Relaxed point defects in W (Pm-3n)

Each is one defect in a periodic cell, named by the atoms that it adds and removes. Nearby atoms may have rearranged, and its site needn't be the most stable one. Unless it was free, the lattice is the bulk crystal's, which may come from another functional.

Au in place of one W atom (AuW63), relaxed in r2SCAN:
64
Lattice="10.108 0 0 0 10.108 0 0 0 10.108" pbc="T T T"
Au 0.004 0.002 0.001
W 5.058 0.002 0.002
W 2.548 1.271 0.001
W 7.567 1.271 0.001
W 2.542 3.799 0.001
W 7.575 3.799 0.001
W 0.004 5.056 0.001
W 5.058 5.056 0.001
W 2.542 6.314 0.001
W 7.575 6.313 0.001
W 2.548 8.842 0.001
W 7.567 8.841 0.001
W 0.004 2.547 1.27
W 5.058 2.529 1.266
W 0.004 7.565 1.27
W 5.058 7.583 1.266
W 1.273 0.002 2.546
W 3.801 0.002 2.539
W 6.316 0.002 2.539
W 8.843 0.002 2.546
W 2.527 2.526 2.525
W 7.589 2.526 2.525
W 1.268 5.056 2.528
W 3.792 5.056 2.532
W 6.324 5.056 2.532
W 8.848 5.056 2.528
W 2.527 7.587 2.525
W 7.588 7.587 2.525
W 0.004 2.54 3.798
W 5.058 2.532 3.79
W 0.004 7.573 3.798
W 5.058 7.58 3.79
W 0.004 0.002 5.055
W 5.058 0.002 5.056
W 2.531 1.266 5.055
W 7.585 1.266 5.055
W 2.534 3.79 5.055
W 7.582 3.791 5.055
W 0.004 5.056 5.055
W 5.058 5.056 5.055
W 2.534 6.322 5.056
W 7.582 6.322 5.055
W 2.531 8.846 5.055
W 7.585 8.846 5.055
W 0.004 2.54 6.313
W 5.058 2.532 6.321
W 0.004 7.573 6.313
W 5.058 7.58 6.321
W 1.273 0.002 7.564
W 3.801 0.002 7.572
W 6.315 0.002 7.572
W 8.843 0.002 7.565
W 2.527 2.526 7.586
W 7.589 2.526 7.586
W 1.268 5.056 7.582
W 3.792 5.056 7.579
W 6.324 5.056 7.579
W 8.848 5.056 7.582
W 2.527 7.587 7.586
W 7.588 7.587 7.586
W 0.004 2.547 8.841
W 5.058 2.529 8.845
W 0.004 7.566 8.841
W 5.058 7.583 8.845
